Relaxed crystal structures

Ni6GeO8 (Fm-3m), relaxed in r2SCAN+U+rVV10:
{"group": "Fm-3m", "cell": {"a": 8.32}, "sites": [["Ge", "4a", 0, 0, 0], ["Ni", "24d", 0, 0.25, 0.25], ["O", "8c", 0.25, 0.25, 0.25], ["O", "24e", 0.2279, 0, 0]]}

Ni6TiO8 (Fm-3m), relaxed in r2SCAN+U+rVV10:
{"group": "Fm-3m", "cell": {"a": 8.347}, "sites": [["Ti", "4a", 0, 0, 0], ["Ni", "24d", 0, 0.25, 0.25], ["O", "8c", 0.25, 0.25, 0.25], ["O", "24e", 0.2345, 0, 0]]}

Ni6PtO8 (Fm-3m), relaxed in r2SCAN+U+rVV10:
{"group": "Fm-3m", "cell": {"a": 8.389}, "sites": [["Pt", "4a", 0, 0, 0], ["Ni", "24d", 0, 0.25, 0.25], ["O", "8c", 0.25, 0.25, 0.25], ["O", "24e", 0.2394, 0, 0]]}

Mg3NiO4 (Pm-3m), relaxed in r2SCAN+U+rVV10:
{"group": "Pm-3m", "cell": {"a": 4.191}, "sites": [["Ni", "1a", 0, 0, 0], ["Mg", "3c", 0, 0.5, 0.5], ["O", "1b", 0.5, 0.5, 0.5], ["O", "3d", 0.5, 0, 0]]}

Mg3NiO4 (I4/mmm), relaxed in r2SCAN+U+rVV10:
{"group": "I4/mmm", "cell": {"a": 4.192, "c": 8.368}, "sites": [["Ni", "2a", 0, 0, 0], ["Mg", "2b", 0, 0, 0.5], ["Mg", "4d", 0, 0.5, 0.25], ["O", "4c", 0, 0.5, 0], ["O", "4e", 0, 0, 0.2516]]}

Ni6CrO8 (Cmmm), relaxed in r2SCAN+U+rVV10:
{"group": "Cmmm", "cell": {"a": 8.41, "b": 5.842, "c": 5.794}, "sites": [["Cr", "2a", 0, 0, 0], ["Ni", "8m", 0.25, 0.25, 0.246], ["Ni", "2d", 0, 0, 0.5], ["Ni", "2c", 0.5, 0, 0.5], ["O", "4g", 0.2333, 0, 0], ["O", "8n", 0, 0.2245, 0.2661], ["O", "4h", 0.2558, 0, 0.5]]}

Ni6GeO8 (Cmmm), relaxed in r2SCAN+U+rVV10:
{"group": "Cmmm", "cell": {"a": 8.33, "b": 5.866, "c": 5.827}, "sites": [["Ge", "2a", 0, 0, 0], ["Ni", "8m", 0.25, 0.25, 0.2471], ["Ni", "2d", 0, 0, 0.5], ["Ni", "2c", 0.5, 0, 0.5], ["O", "4g", 0.2236, 0, 0], ["O", "8n", 0, 0.2284, 0.2425], ["O", "4h", 0.2575, 0, 0.5]]}

Ni6CrO8 (Immm), relaxed in r2SCAN+U+rVV10:
{"group": "Immm", "cell": {"a": 5.83, "b": 5.781, "c": 8.373}, "sites": [["Cr", "2b", 0, 0.5, 0.5], ["Ni", "2c", 0.5, 0.5, 0], ["Ni", "2d", 0.5, 0, 0.5], ["Ni", "8k", 0.25, 0.25, 0.25], ["O", "8n", 0.2729, 0.2642, 0], ["O", "4i", 0, 0, 0.2567], ["O", "4j", 0.5, 0, 0.243]]}

Ni6CrO8 (P-4m2), relaxed in r2SCAN+U+rVV10:
{"group": "P-4m2", "cell": {"a": 2.95, "c": 16.576}, "sites": [["Cr", "1a", 0, 0, 0], ["O", "2g", 0, 0.5, 0.06], ["Ni", "2g", 0, 0.5, 0.1853], ["O", "2g", 0, 0.5, 0.3119], ["Ni", "2g", 0, 0.5, 0.437], ["O", "2g", 0, 0.5, 0.5629], ["Ni", "2g", 0, 0.5, 0.6887], ["O", "2g", 0, 0.5, 0.8103]]}

Mg3NiO4 (R-3m), relaxed in r2SCAN+U+rVV10:
{"group": "R-3m", "cell": {"a": 2.968, "c": 28.907}, "sites": [["Ni", "3a", 0, 0, 0], ["Mg", "3b", 0, 0, 0.5], ["Mg", "6c", 0, 0, 0.2505], ["O", "6c", 0, 0, 0.1248], ["O", "6c", 0, 0, 0.3753]]}

Mg3NiO4 (I4/mmm), relaxed in r2SCAN+U+rVV10:
{"group": "I4/mmm", "cell": {"a": 4.186, "c": 16.731}, "sites": [["Ni", "4e", 0, 0, 0.1255], ["Mg", "4c", 0, 0.5, 0], ["Mg", "4d", 0, 0.5, 0.25], ["Mg", "4e", 0, 0, 0.3754], ["O", "2a", 0, 0, 0], ["O", "2b", 0, 0, 0.5], ["O", "4e", 0, 0, 0.2509], ["O", "8g", 0, 0.5, 0.125]]}

Mg3NiO4 (I4/mmm), relaxed in r2SCAN+U+rVV10:
{"group": "I4/mmm", "cell": {"a": 4.185, "c": 25.1}, "sites": [["Ni", "2a", 0, 0, 0], ["Ni", "4e", 0, 0, 0.167], ["Mg", "2b", 0, 0, 0.5], ["Mg", "4e", 0, 0, 0.3337], ["Mg", "8g", 0, 0.5, 0.0833], ["Mg", "4d", 0, 0.5, 0.25], ["O", "4e", 0, 0, 0.0834], ["O", "4e", 0, 0, 0.2506], ["O", "4e", 0, 0, 0.4167], ["O", "4c", 0, 0.5, 0], ["O", "8g", 0, 0.5, 0.1667]]}
